Relaxed structures: Fm-3m Ag(111) on Pca21 HfO2(210)

8 cells of Ag(111) on 1 of HfO2(210), with [1-21] along [001]; the film is strained by +0.7% and −2.1% in the plane and +0.6% along its normal. The learned potential PET-MAD placed the film on the substrate, for up to three pairs of terminations. DFT then relaxed up to 6 Å on each side of the interface, with the rest of the substrate held and the rest of the film rigid, and the same atoms of each slab alone.

The interface (Ag40Hf32O64), relaxed in r2SCAN+rVV10:
136
Lattice="5.0371 0 0 0 11.3077 0 0 0 43.2" pbc="T T F"
O 1.145 0.818 6.831
O 0.89 6.325 6.832
Hf 0.137 10.591 7.502
O 1.354 8.991 7.615
Hf 2.059 5.002 7.658
O 0.923 3.382 7.798
O 3.919 8.879 7.771
O 3.427 3.358 7.877
O 3.421 0.025 8.188
Hf 2.258 1.742 8.221
Hf 0.121 7.396 8.341
O 3.447 6.15 8.545
Hf 2.619 9.496 9.207
O 0.901 10.839 9.31
O 0.978 5.498 9.351
Hf 4.829 3.634 9.494
O 1.148 2.039 9.921
O 1.318 8.009 10.044
O 3.681 1.97 10.12
O 3.848 7.971 10.232
O 3.191 4.414 10.539
Hf 2.591 6.344 10.569
O 3.268 10.613 10.844
Hf 4.982 0.486 10.892
Hf 2.443 2.752 11.627
O 0.644 3.852 11.558
Hf 0.015 8.207 11.912
O 0.719 10.094 11.919
O 1.261 6.49 12.227
O 1.261 1.196 12.414
O 3.779 6.416 12.368
O 3.779 1.123 12.556
O 3.213 8.821 12.835
Hf 2.522 10.729 12.86
O 3.213 3.809 13.169
Hf 0.003 4.918 13.162
Hf 2.522 7.142 13.936
O 0.694 8.252 13.929
Hf 0.003 1.331 14.239
O 0.694 3.239 14.263
O 1.261 10.938 14.543
O 1.261 5.644 14.73
O 3.779 10.864 14.684
O 3.779 5.571 14.872
O 3.213 1.961 15.151
Hf 2.522 3.869 15.176
O 3.213 8.257 15.485
Hf 0.003 9.366 15.479
O 0.694 1.392 16.245
Hf 2.522 0.283 16.252
Hf 0.003 5.779 16.555
O 0.694 7.687 16.579
O 1.261 4.078 16.859
O 3.779 4.004 17
O 1.261 10.092 17.047
O 3.779 10.018 17.188
O 3.213 6.409 17.467
Hf 2.522 8.317 17.492
O 3.213 1.397 17.801
Hf 0.003 2.506 17.794
Hf 2.522 4.73 18.568
O 0.694 5.839 18.561
O 0.694 0.827 18.896
Hf 0.003 10.227 18.871
O 1.261 8.525 19.175
O 3.779 8.452 19.316
O 1.261 3.232 19.363
O 3.777 3.151 19.542
Hf 2.528 1.444 19.821
O 3.233 10.859 19.806
Hf 4.988 6.91 20.102
O 3.179 5.794 20.161
Hf 2.485 9.174 20.864
O 0.745 10.331 20.889
Hf 0.05 3.324 21.186
O 0.688 5.237 21.194
O 1.317 1.694 21.496
O 1.191 7.679 21.617
O 3.825 1.607 21.672
O 3.697 7.593 21.795
Hf 2.371 5.969 22.22
O 3.471 4.12 22.387
Hf 0.061 0.12 22.512
O 3.399 10.114 22.456
O 0.873 3.479 23.213
Hf 2.606 2.25 23.317
Hf 4.836 7.884 23.456
O 0.897 9.62 23.547
O 0.967 6.264 23.807
O 1.371 0.769 23.913
O 3.505 6.245 23.924
O 3.844 0.679 24.131
Hf 4.648 4.66 24.226
Hf 2.593 10.397 24.339
O 3.302 3.303 24.885
O 3.658 8.774 24.852
Ag 4.075 1.262 26.795
Ag 1.532 2.724 26.898
Ag 1.501 5.544 26.869
Ag 4.044 6.913 26.884
Ag 1.55 8.374 26.955
Ag 4.114 9.77 27.01
Ag 1.568 11.196 27.029
Ag 4.1 4.118 27.056
Ag 0.652 1.322 29.274
Ag 3.181 2.685 29.288
Ag 0.694 4.121 29.318
Ag 3.175 5.546 29.293
Ag 0.664 6.954 29.276
Ag 3.197 8.347 29.308
Ag 0.685 9.769 29.336
Ag 3.22 11.198 29.306
Ag 2.323 1.295 31.664
Ag 4.841 2.708 31.664
Ag 2.323 4.122 31.664
Ag 4.841 5.535 31.664
Ag 2.323 6.949 31.664
Ag 4.841 8.362 31.664
Ag 2.323 9.776 31.664
Ag 4.841 11.189 31.664
Ag 3.975 1.294 34.022
Ag 1.456 2.708 34.022
Ag 3.975 4.121 34.022
Ag 1.456 5.535 34.022
Ag 3.975 6.948 34.022
Ag 1.456 8.361 34.022
Ag 3.975 9.775 34.022
Ag 1.456 11.188 34.022
Ag 0.592 1.295 36.403
Ag 3.111 2.708 36.403
Ag 0.592 4.122 36.403
Ag 3.111 5.535 36.403
Ag 0.592 6.949 36.403
Ag 3.111 8.362 36.403
Ag 0.592 9.776 36.403
Ag 3.111 11.189 36.403

The strained slab of Fm-3m Ag(111) alone (Ag40), relaxed in r2SCAN+rVV10:
40
Lattice="5.0371 0 0 0 11.3077 0 0 0 23.04" pbc="T T F"
Ag 4.041 1.312 6.782
Ag 1.522 2.725 6.782
Ag 4.041 4.139 6.782
Ag 1.522 5.552 6.782
Ag 4.041 6.966 6.782
Ag 1.522 8.379 6.782
Ag 4.041 9.793 6.782
Ag 1.522 11.206 6.782
Ag 0.661 1.31 9.162
Ag 3.179 2.724 9.162
Ag 0.661 4.137 9.162
Ag 3.179 5.551 9.162
Ag 0.661 6.964 9.162
Ag 3.179 8.378 9.162
Ag 0.661 9.791 9.162
Ag 3.179 11.205 9.162
Ag 2.312 1.312 11.52
Ag 4.831 2.725 11.52
Ag 2.312 4.139 11.52
Ag 4.831 5.552 11.52
Ag 2.312 6.966 11.52
Ag 4.831 8.379 11.52
Ag 2.312 9.793 11.52
Ag 4.831 11.206 11.52
Ag 3.964 1.311 13.877
Ag 1.446 2.725 13.877
Ag 3.964 4.138 13.877
Ag 1.446 5.551 13.877
Ag 3.964 6.965 13.877
Ag 1.446 8.378 13.877
Ag 3.964 9.792 13.877
Ag 1.446 11.205 13.877
Ag 0.581 1.312 16.258
Ag 3.1 2.725 16.258
Ag 0.581 4.139 16.258
Ag 3.1 5.552 16.258
Ag 0.581 6.966 16.258
Ag 3.1 8.379 16.258
Ag 0.581 9.793 16.258
Ag 3.1 11.206 16.258
